Relaxed surfaces of CaEu2Ag2 (P4/mbm)

Miller indices refer to the conventional cell with roughly a = 8.3 Å, c = 4.4 Å. A slab's termination, or an adsorbate's site, needn't be the most stable one. Unless it was free, the lattice is the bulk crystal's, which may come from another functional.

A (201) slab (16 Ag, 8 Ca and 16 Eu atoms), relaxed in RPBE:
40
Lattice="8.5667 0 0 0 12.3604 0 0 0 26.2768" pbc="T T F"
Ag 3.08 3.96 7.881
Ag 1.204 10.14 7.881
Eu 2.829 0.676 8.117
Eu 1.454 6.857 8.117
Ca 8.533 3.272 8.542
Ca 4.317 9.452 8.543
Eu 5.65 5.862 9.118
Eu 7.2 12.043 9.118
Ag 5.373 2.514 9.256
Ag 7.477 8.694 9.256
Ag 1.081 1.076 10.824
Ag 3.202 7.256 10.824
Eu 2.836 3.895 11.064
Eu 1.447 10.075 11.065
Ca 4.302 0.301 11.596
Ca 8.548 6.482 11.596
Eu 7.101 2.925 12.096
Eu 5.749 9.106 12.096
Ag 5.352 5.771 12.384
Ag 7.498 11.952 12.384
Ag 1.068 4.296 13.893
Ag 3.215 10.476 13.893
Eu 1.466 0.961 14.181
Eu 2.818 7.142 14.181
Ca 4.264 3.585 14.681
Ca 0.019 9.766 14.681
Eu 7.119 6.172 15.213
Eu 5.731 12.352 15.212
Ag 7.486 2.811 15.452
Ag 5.364 8.991 15.453
Ag 3.194 1.373 17.021
Ag 1.09 7.553 17.021
Eu 1.366 4.204 17.159
Eu 2.917 10.385 17.159
Ca 0.034 0.615 17.734
Ca 4.249 6.795 17.735
Eu 5.737 3.21 18.159
Eu 7.113 9.391 18.16
Ag 7.363 6.107 18.396
Ag 5.487 12.288 18.396

A (201) slab with N added as an adsorbate (16 Ag, 8 Ca, 16 Eu and 1 N atoms, net moment 13.9 μB), relaxed in RPBE with the first 26 atoms held:
41
Lattice="8.5667 0 0 0 12.3604 0 0 0 26.2768" pbc="T T F"
Ag 3.08 3.96 6.631
Ag 1.204 10.14 6.631
Eu 2.829 0.676 6.867
Eu 1.454 6.857 6.867
Ca 8.533 3.272 7.292
Ca 4.317 9.452 7.293
Eu 5.65 5.862 7.868
Eu 7.2 12.043 7.868
Ag 5.373 2.514 8.006
Ag 7.477 8.694 8.006
Ag 1.081 1.076 9.574
Ag 3.202 7.256 9.574
Eu 2.836 3.895 9.814
Eu 1.447 10.075 9.815
Ca 4.302 0.301 10.346
Ca 8.548 6.482 10.346
Eu 7.101 2.925 10.846
Eu 5.749 9.106 10.846
Ag 5.352 5.771 11.134
Ag 7.498 11.952 11.134
Ag 1.068 4.296 12.643
Ag 3.215 10.476 12.643
Eu 1.466 0.961 12.931
Eu 2.818 7.142 12.931
Ca 4.264 3.585 13.431
Ca 0.019 9.766 13.431
Eu 7.137 6.201 13.941
Eu 5.747 12.334 13.941
Ag 7.427 2.842 14.071
Ag 5.354 8.984 14.182
Ag 3.31 1.38 15.716
Ag 1.074 7.576 15.767
Eu 2.913 10.392 15.892
Eu 1.232 4.107 16.096
Ca 4.24 6.768 16.451
Ca 0.078 0.74 16.724
Eu 7.087 9.433 16.872
N 8.197 2.864 16.956
Eu 6.056 3.246 17.034
Ag 5.416 12.258 17.14
Ag 7.34 6.274 17.161

A (201) slab with N added as an adsorbate (16 Ag, 8 Ca, 16 Eu and 1 N atoms), relaxed in RPBE with the first 26 atoms held:
41
Lattice="8.5667 0 0 0 12.3604 0 0 0 26.2768" pbc="T T F"
Ag 3.08 3.96 6.631
Ag 1.204 10.14 6.631
Eu 2.829 0.676 6.867
Eu 1.454 6.857 6.867
Ca 8.533 3.272 7.292
Ca 4.317 9.452 7.293
Eu 5.65 5.862 7.868
Eu 7.2 12.043 7.868
Ag 5.373 2.514 8.006
Ag 7.477 8.694 8.006
Ag 1.081 1.076 9.574
Ag 3.202 7.256 9.574
Eu 2.836 3.895 9.814
Eu 1.447 10.075 9.815
Ca 4.302 0.301 10.346
Ca 8.548 6.482 10.346
Eu 7.101 2.925 10.846
Eu 5.749 9.106 10.846
Ag 5.352 5.771 11.134
Ag 7.498 11.952 11.134
Ag 1.068 4.296 12.643
Ag 3.215 10.476 12.643
Eu 1.466 0.961 12.931
Eu 2.818 7.142 12.931
Ca 4.264 3.585 13.431
Ca 0.019 9.766 13.431
Eu 7.191 6.139 13.95
Eu 5.733 12.317 13.948
Ag 7.549 2.783 14.193
Ag 5.37 8.948 14.188
N 3.972 4.566 15.586
Ag 1.061 7.568 15.737
Ag 3.125 1.141 15.765
Eu 1.692 4.193 15.841
Eu 2.919 10.317 15.913
Ca 4.287 6.649 16.389
Ca 8.561 0.636 16.467
Eu 5.511 3.304 16.711
Eu 7.114 9.356 16.886
Ag 5.47 12.267 17.131
Ag 7.498 6.052 17.15
